Relaxed surfaces of BeGeN2 (C222)

Miller indices refer to the conventional cell with roughly a = 12.6 Å, b = 4.2 Å, c = 4.2 Å. A slab's termination, or an adsorbate's site, needn't be the most stable one. Unless it was free, the lattice is the bulk crystal's, which may come from another functional.

A (011) slab (21 Be, 21 Ge and 42 N atoms), relaxed in r2SCAN:
84
Lattice="5.9078 0 0 0 12.6471 0 0 0 22.8683" pbc="T T F"
N 0.078 1.134 6.988
N 2.873 1.103 7.013
N 5.789 5.279 7.014
N 2.992 5.39 6.997
N 0.122 9.529 7.022
N 2.915 9.559 6.984
Be 1.503 1.937 7.218
Ge 4.394 1.927 7.19
Ge 1.372 6.147 7.193
Be 4.449 6.152 7.223
Be 1.493 10.367 7.221
Ge 4.507 10.352 7.186
Be 2.971 0.012 8.391
N 1.439 3.189 8.408
Be 0.01 4.217 8.397
Ge 2.966 4.239 8.446
N 4.498 7.402 8.41
Ge 2.963 8.433 8.446
Be 0.013 8.455 8.411
N 1.562 11.615 8.413
Ge 0.036 0.009 8.452
N 4.504 3.219 8.504
N 1.416 7.435 8.513
N 4.393 11.651 8.494
N 3.035 1.081 9.901
N 0.084 5.294 9.907
N 5.877 9.516 9.907
N 5.891 1.067 10.01
Ge 1.505 2.133 9.96
Be 4.462 2.116 9.982
N 2.926 5.288 10.009
Be 1.502 6.334 9.986
Ge 4.459 6.344 9.962
N 3.034 9.493 10.007
Ge 1.511 10.558 9.964
Be 4.453 10.55 9.98
Be 0.037 0.025 11.434
Ge 2.991 0.034 11.434
N 4.417 3.187 11.379
Ge 0.037 4.245 11.434
Be 2.991 4.244 11.434
N 1.563 7.403 11.38
Ge 0.037 8.463 11.434
Be 2.991 8.455 11.434
N 4.516 11.619 11.381
N 1.564 3.187 11.489
N 4.419 7.403 11.488
N 1.466 11.619 11.488
N 0.09 1.067 12.858
Be 1.52 2.116 12.887
Ge 4.476 2.133 12.908
N 3.055 5.288 12.86
Ge 1.523 6.344 12.907
Be 4.48 6.334 12.882
N 2.948 9.493 12.862
Be 1.529 10.55 12.888
Ge 4.471 10.558 12.904
N 2.947 1.081 12.967
N 5.897 5.294 12.961
N 0.104 9.516 12.962
Ge 0.038 0.009 14.416
N 1.477 3.219 14.364
Ge 3.016 4.239 14.422
N 4.565 7.435 14.355
Ge 3.018 8.433 14.422
N 1.588 11.651 14.374
Be 3.011 0.012 14.477
N 4.542 3.189 14.46
Be 0.064 4.217 14.472
N 1.484 7.402 14.458
Be 0.061 8.455 14.457
N 4.42 11.615 14.455
Be 1.533 6.152 15.645
Be 4.489 10.367 15.647
Ge 1.587 1.927 15.678
Be 4.478 1.937 15.65
Ge 4.61 6.147 15.676
Ge 1.475 10.352 15.682
N 5.859 9.529 15.847
N 3.108 1.103 15.855
N 5.904 1.134 15.88
N 0.193 5.279 15.855
N 2.989 5.39 15.871
N 3.067 9.559 15.884

A (310) slab (12 Be, 12 Ge and 24 N atoms), relaxed in r2SCAN with the first 24 atoms held:
48
Lattice="4.1904 0 0 0 8.8886 0 0 0 24.3732" pbc="T T F"
N 1.045 6.031 9.913
N 1.122 0.054 9.965
Be 2.095 1.537 9.966
N 1.045 2.966 10.017
Ge 2.095 4.499 9.965
Be 2.095 7.461 9.964
Ge 0 0.072 11.446
N 3.145 1.606 11.395
Be 0 3.035 11.446
Ge 0 5.999 11.447
N 3.068 7.48 11.446
N 3.145 4.465 11.498
Ge 2.095 1.572 12.928
N 1.045 3.105 12.875
Be 2.095 4.534 12.927
N 1.122 6.016 12.928
Be 2.095 7.499 12.928
N 1.045 0.04 12.98
Be 0 0.109 14.409
Ge 0 3.072 14.409
N 3.068 4.553 14.409
Ge 0 6.034 14.408
N 3.145 7.568 14.357
N 3.145 1.539 14.461
N 1.145 0.085 6.992
N 1.033 5.846 7.014
N 1.237 2.989 7.074
Be 1.89 4.471 7.214
Ge 1.89 7.341 7.189
Be 1.924 1.544 7.25
Ge 4.188 0.047 8.439
Ge 0.015 3.021 8.387
N 3.15 4.549 8.43
Be 4.172 5.948 8.398
N 3.096 1.523 8.485
N 3.183 7.385 8.516
N 1.096 0.192 15.881
Be 2.081 1.613 15.881
N 1.139 3.078 15.937
Ge 2.104 7.517 15.911
Be 2.084 4.575 15.953
N 1.046 5.999 15.975
Ge 3.989 3.193 17.224
Be 4.001 6.025 17.161
Ge 4.076 0.149 17.271
N 3.099 1.639 17.442
N 3.127 4.688 17.367
N 3.217 7.473 17.399

A (301) slab (21 Be, 21 Ge and 42 N atoms), relaxed in r2SCAN:
84
Lattice="4.1644 0 0 0 17.8322 0 0 0 22.9219" pbc="T T F"
N 1.032 2.957 6.912
N 1.027 5.959 6.916
N 1.029 9.017 7.001
N 1.22 11.869 7.043
N 1.211 14.816 7.035
N 1.131 17.714 6.973
Ge 1.938 1.44 7.193
Ge 1.947 4.475 7.157
Ge 1.907 7.547 7.158
Be 1.888 10.422 7.209
Be 1.896 13.331 7.237
Be 1.926 16.212 7.244
Be 0.001 8.911 8.431
N 3.144 10.293 8.429
Ge 0.023 11.844 8.354
Ge 0.033 14.779 8.366
N 3.21 1.521 8.487
Be 4.162 2.948 8.522
N 3.246 4.426 8.454
Be 4.155 5.939 8.503
N 3.229 7.379 8.455
N 3.079 13.327 8.51
N 3.083 16.304 8.492
Ge 0.02 17.748 8.474
N 1.058 2.883 9.906
N 0.994 5.908 9.938
Be 2.082 13.313 9.944
Be 2.069 1.44 10.034
Ge 2.093 4.43 10.015
Ge 2.109 7.416 9.998
N 0.991 8.879 9.979
Ge 2.098 10.393 9.958
N 1.035 11.897 10.039
N 1.124 14.826 9.976
Be 2.092 16.266 9.976
N 1.13 17.798 9.976
N 3.067 1.438 11.446
Be 0.025 11.817 11.422
N 3.153 13.261 11.424
Ge 0.022 14.796 11.422
Ge 0.022 2.929 11.499
N 3.153 4.464 11.498
Be 0.025 5.908 11.5
N 3.224 7.377 11.462
Be 0.031 8.863 11.461
N 3.224 10.348 11.46
N 3.067 16.287 11.476
Ge 0.01 17.779 11.461
Be 2.092 1.459 12.946
N 1.124 2.899 12.946
N 1.035 5.828 12.883
N 0.991 8.846 12.943
Ge 2.109 10.309 12.924
Ge 2.093 13.295 12.907
Be 2.069 16.285 12.888
N 1.13 17.759 12.945
Be 2.082 4.412 12.978
Ge 2.098 7.332 12.964
N 0.994 11.817 12.984
N 1.058 14.842 13.016
N 3.083 1.421 14.43
N 3.079 4.398 14.412
Be 4.155 11.786 14.419
Be 4.162 14.777 14.4
N 3.21 16.204 14.435
Ge 0.02 17.809 14.448
N 3.144 7.432 14.493
Be 0.001 8.814 14.491
N 3.229 10.346 14.467
N 3.246 13.299 14.468
Ge 0.033 2.946 14.556
Ge 0.023 5.881 14.568
Be 1.926 1.513 15.678
Be 1.896 4.394 15.685
Be 1.888 7.303 15.713
Ge 1.938 16.285 15.729
Ge 1.907 10.178 15.764
Ge 1.947 13.25 15.765
N 1.131 0.011 15.949
N 1.211 2.909 15.887
N 1.22 5.856 15.879
N 1.029 8.708 15.921
N 1.027 11.766 16.006
N 1.032 14.768 16.01

A (111) slab (12 Be, 12 Ge and 24 N atoms), relaxed in r2SCAN with the first 19 atoms held:
48
Lattice="5.9078 0 0 1.4677 6.4937 0 0 0 24.7378" pbc="T T F"
Be 2.991 2.762 10.118
Ge 5.945 2.761 10.117
N 1.564 5.852 10.784
N 4.418 5.828 10.888
Be 1.523 0.372 11.076
Ge 4.477 0.374 11.076
N 3.053 3.464 11.746
N 5.901 3.441 11.844
Ge 1.523 4.478 12.035
Be 4.477 4.478 12.035
N 1.479 1.075 12.703
N 4.539 1.052 12.805
Ge 3.009 2.089 12.994
Be 5.963 2.091 12.994
N 4.536 5.18 13.661
N 1.482 5.156 13.765
Ge 3.009 6.196 13.953
Be 5.963 6.194 13.952
N 6.025 2.792 14.623
N 4.529 2.421 7.039
N 1.405 2.465 7.013
Ge 2.992 3.157 7.411
Be 5.905 3.181 7.432
Be 4.418 0.852 7.678
N 2.985 0.031 7.876
N 5.796 0.036 8.121
Ge 1.445 0.971 8.115
N 5.966 4.14 8.861
N 2.917 4.162 8.95
Be 1.471 5.157 9.086
Ge 4.458 5.195 9.101
N 1.557 1.719 9.928
N 4.397 1.807 9.952
N 2.952 2.783 14.73
Be 1.518 3.794 14.823
Ge 4.507 3.814 14.896
N 4.428 0.401 15.606
N 1.588 0.364 15.713
Be 3.03 1.391 15.915
Ge 5.95 1.394 15.887
Be 3.011 5.412 16.569
N 4.408 4.504 16.671
N 1.578 4.624 16.695
Ge 5.892 5.661 17.074
N 3.126 2.106 17.514
Ge 1.632 2.998 17.527
Be 4.468 3.001 17.496
N 5.926 2.214 17.553

A (310) slab (24 Be, 24 Ge and 48 N atoms), relaxed in r2SCAN:
96
Lattice="8.3809 0 0 0 8.8886 0 0 0 25.8551" pbc="T T F"
N 1.234 0.072 7.109
Be 2.02 1.515 7.128
N 1.319 2.947 7.12
N 1.074 5.853 7.06
Be 1.872 4.447 7.231
Ge 1.96 7.341 7.165
N 3.657 1.455 7.739
Be 7.99 5.994 7.944
N 3.669 7.313 7.862
Ge 8.325 2.981 8.276
Ge 4.566 8.826 8.274
N 3.221 4.538 8.392
N 7.305 4.517 8.353
N 7.211 7.403 8.447
Ge 8.235 8.882 8.356
N 7.257 1.518 8.517
Ge 4.146 2.965 8.541
Be 4.161 5.945 8.59
N 5.331 0.053 9.934
Be 6.333 1.539 9.915
Ge 6.33 4.507 9.863
N 5.219 6.017 9.878
Be 6.322 7.434 9.865
N 1.091 0.064 9.988
N 1.006 2.984 10.013
N 5.245 2.954 9.981
Ge 2.051 4.495 9.997
N 1.147 6.074 10.028
Be 1.82 1.556 10.237
Be 1.897 7.506 10.282
Ge 4.176 0.087 11.392
N 3.103 1.614 11.366
N 7.319 1.614 11.409
Be 8.346 3.053 11.439
Ge 4.191 5.983 11.433
Ge 8.368 5.987 11.443
N 7.235 7.461 11.443
Ge 8.324 0.06 11.45
Be 4.164 3.05 11.452
N 3.152 4.449 11.502
N 7.306 4.466 11.472
N 3.084 7.491 11.451
N 5.21 0.046 12.943
Ge 2.065 1.566 12.948
Ge 6.255 1.578 12.907
N 1.02 3.099 12.912
N 5.207 3.107 12.861
Be 6.262 4.538 12.875
N 5.296 6.019 12.903
Be 6.266 7.492 12.904
N 1.017 0.038 12.994
Be 2.076 4.541 12.951
N 1.106 6.014 12.952
Be 2.072 7.495 12.98
Be 4.156 0.092 14.416
Be 8.355 0.095 14.403
N 3.129 1.531 14.446
Ge 4.133 3.084 14.405
N 7.274 4.542 14.404
N 3.044 4.572 14.412
Ge 0 6.05 14.422
Ge 4.177 6.046 14.412
N 3.116 7.566 14.383
N 7.343 7.584 14.353
N 7.294 1.53 14.49
Ge 8.367 3.057 14.463
Be 6.011 1.588 15.618
Be 6.087 4.527 15.573
N 5.196 0.161 15.843
N 5.338 5.959 15.827
N 1.055 0.19 15.874
Be 2.143 1.606 15.94
N 1.141 3.092 15.921
N 5.282 3.081 15.867
Ge 6.241 7.538 15.858
Be 2.131 4.599 15.991
N 1.028 6.016 15.977
Ge 2.14 7.526 15.992
Ge 8.337 0.18 17.315
N 3.066 1.626 17.338
Be 8.351 6.088 17.265
N 3.021 4.63 17.408
Ge 4.045 3.15 17.499
N 3.115 7.516 17.502
N 7.411 7.495 17.463
Ge 4.134 0.164 17.579
Ge 0.376 3.207 17.581
Be 3.799 6.039 17.911
N 7.859 4.719 17.993
N 7.847 1.689 18.116
Be 6.063 7.586 18.624
N 5.51 0.197 18.735
Be 6.211 1.63 18.727
N 5.425 3.072 18.746
Ge 6.15 4.692 18.69
N 5.264 6.18 18.795
